Relaxed structures: I4/mmm In(101) on P63/mmc CuAlO2(10-10)

7 cells of In(101) on 2 of CuAlO2(10-10), with [10-1] along [1-210]; the film is strained by −1.7% and −2.4% in the plane and +3.5% along its normal. The learned potential PET-MAD placed the film on the substrate, for up to three pairs of terminations. DFT then relaxed up to 6 Å on each side of the interface, with the rest of the substrate held and the rest of the film rigid, and the same atoms of each slab alone.

The interface (Al32Cu32In35O64), relaxed in r2SCAN+rVV10:
163
Lattice="-5.667 0 0 -2.8335 -11.297 0 0 0 46.08" pbc="T T F"
Cu -5.667 -8.478 6.838
Cu -2.833 -8.478 6.838
O -5.667 -10.336 6.867
O -2.834 -10.336 6.867
O -5.669 -6.619 6.868
O -2.836 -6.619 6.868
Al -7.084 -11.094 7.685
Al -4.251 -11.094 7.685
Al -7.085 -5.86 7.684
Al -4.252 -5.86 7.684
O -5.669 -4.701 8.394
O -2.836 -4.701 8.394
O -5.668 -0.954 8.397
O -2.834 -0.954 8.397
Cu -5.669 -2.828 8.495
Cu -2.836 -2.828 8.495
O -7.083 -10.332 9.373
O -4.25 -10.332 9.373
Cu -7.085 -8.475 9.37
Cu -4.251 -8.475 9.37
O -7.085 -6.618 9.373
O -4.251 -6.618 9.373
Al -5.668 -5.627 10.131
Al -2.835 -5.627 10.131
Al -5.667 -0.024 10.132
Al -2.834 -0.024 10.132
O -4.251 -4.673 10.944
O -1.417 -4.673 10.944
Cu -4.249 -2.825 10.936
Cu -1.416 -2.825 10.936
O -4.25 -0.978 10.945
O -1.417 -0.978 10.945
O -5.667 -10.341 11.777
O -2.833 -10.341 11.777
Cu -5.667 -8.473 11.773
Cu -2.833 -8.473 11.773
O -5.668 -6.606 11.776
O -2.834 -6.606 11.776
Al -4.25 -5.649 12.593
Al -1.417 -5.649 12.593
Al -4.25 0 12.593
Al -1.417 0 12.593
O -5.667 -4.686 13.411
O -2.833 -4.686 13.411
Cu -5.667 -2.824 13.411
Cu -2.833 -2.824 13.411
O -5.667 -0.963 13.411
O -2.833 -0.963 13.411
O -7.084 -10.334 14.229
O -4.25 -10.334 14.229
Cu -7.084 -8.473 14.229
Cu -4.25 -8.473 14.229
O -7.084 -6.611 14.229
O -4.25 -6.611 14.229
Al -5.667 -5.649 15.047
Al -2.833 -5.649 15.047
Al -2.834 0 15.047
Al 0 0 15.047
O -4.25 -4.686 15.865
O -1.417 -4.686 15.865
Cu -4.25 -2.824 15.865
Cu -1.417 -2.824 15.865
O -4.25 -0.963 15.865
O -1.417 -0.963 15.865
O -5.667 -10.334 16.683
O -2.833 -10.334 16.683
Cu -5.667 -8.473 16.683
Cu -2.833 -8.473 16.683
O -5.667 -6.611 16.683
O -2.833 -6.611 16.683
Al -4.25 -5.649 17.501
Al -1.417 -5.649 17.501
Al -4.25 0 17.501
Al -1.417 0 17.501
O -5.667 -4.686 18.319
O -2.833 -4.686 18.319
Cu -5.667 -2.824 18.319
Cu -2.833 -2.824 18.319
O -5.667 -0.963 18.319
O -2.833 -0.963 18.319
O -7.084 -10.334 19.137
O -4.25 -10.334 19.137
Cu -7.084 -8.473 19.137
Cu -4.25 -8.473 19.137
O -7.084 -6.611 19.137
O -4.25 -6.611 19.137
Al -5.667 -5.649 19.955
Al -2.833 -5.649 19.955
Al -2.834 0 19.955
Al 0 0 19.955
O -4.251 -4.689 20.773
O -1.417 -4.69 20.771
Cu -4.251 -2.823 20.774
Cu -1.417 -2.825 20.774
O -4.251 -0.957 20.772
O -1.417 -0.959 20.773
O -5.668 -10.322 21.6
O -2.835 -10.323 21.601
Cu -5.667 -8.472 21.612
Cu -2.835 -8.472 21.612
O -5.668 -6.621 21.602
O -2.834 -6.621 21.602
Al -7.086 -11.273 22.412
Al -4.252 -11.276 22.412
Al -7.085 -5.669 22.411
Al -4.252 -5.667 22.412
O -5.673 -4.679 23.183
O -2.831 -4.679 23.184
Cu -5.668 -2.822 23.187
Cu -2.836 -2.822 23.187
O -5.665 -0.965 23.185
O -2.84 -0.965 23.184
O -7.086 -10.339 24.123
O -4.253 -10.338 24.118
Cu -7.084 -8.469 24.098
Cu -4.253 -8.47 24.066
O -7.086 -6.598 24.125
O -4.253 -6.604 24.12
Al -5.666 -5.494 24.846
Al -2.841 -5.494 24.848
Al -5.675 -0.147 24.849
Al -2.834 -0.148 24.846
O -4.254 -4.671 25.619
O -1.422 -0.967 25.625
O -1.42 -4.714 25.689
Cu -4.255 -2.809 25.719
Cu -1.422 -2.83 25.716
O -4.254 -0.925 25.688
In -6.987 -8.361 27.754
In -4.15 -9.953 28.063
In -4.152 -6.743 28.108
In -4.169 -0.287 28.242
In -1.329 -5.135 28.252
In -1.327 -1.899 28.427
In -4.154 -3.523 28.454
In -4.773 -8.363 30.85
In -7.608 -9.912 30.996
In -1.924 -6.804 31.028
In -4.779 -5.194 31.114
In -1.951 -0.234 31.092
In -1.957 -3.559 31.185
In -4.798 -1.87 31.175
In -5.935 -10.165 33.912
In -3.101 -8.551 33.912
In -5.935 -6.937 33.912
In -3.101 -5.323 33.912
In -5.935 -3.709 33.912
In -3.101 -2.095 33.912
In -0.268 -0.482 33.912
In -4.068 -10.171 36.657
In -6.901 -8.557 36.657
In -4.068 -6.944 36.657
In -6.901 -5.33 36.657
In -4.068 -3.716 36.657
In -1.234 -2.102 36.657
In -4.068 -0.488 36.657
In -7.866 -10.162 39.422
In -5.032 -8.548 39.422
In -2.199 -6.934 39.422
In -5.032 -5.321 39.422
In -2.199 -3.707 39.422
In -5.032 -2.093 39.422
In -2.199 -0.479 39.422

The strained slab of I4/mmm In(101) alone (In35), relaxed in r2SCAN+rVV10:
35
Lattice="-5.667 0 0 -2.8335 -11.297 0 0 0 25.6" pbc="T T F"
In -3.873 -9.892 7.125
In -6.706 -8.278 7.126
In -3.874 -6.664 7.125
In -6.708 -5.051 7.123
In -3.876 -3.436 7.123
In -1.042 -1.823 7.123
In -3.874 -0.208 7.123
In -7.625 -9.898 9.956
In -4.791 -8.284 9.957
In -1.958 -6.669 9.957
In -4.793 -5.056 9.955
In -1.961 -3.442 9.954
In -4.795 -1.829 9.954
In -1.96 -0.215 9.955
In -5.754 -9.902 12.791
In -2.921 -8.288 12.791
In -5.754 -6.674 12.791
In -2.921 -5.061 12.791
In -5.754 -3.447 12.791
In -2.921 -1.833 12.791
In -0.087 -0.219 12.791
In -3.887 -9.909 15.537
In -6.72 -8.295 15.537
In -3.887 -6.681 15.537
In -6.72 -5.067 15.537
In -3.887 -3.453 15.537
In -1.053 -1.839 15.537
In -3.887 -0.226 15.537
In -7.685 -9.899 18.302
In -4.851 -8.286 18.302
In -2.018 -6.672 18.302
In -4.851 -5.058 18.302
In -2.018 -3.444 18.302
In -4.852 -1.83 18.302
In -2.018 -0.216 18.302
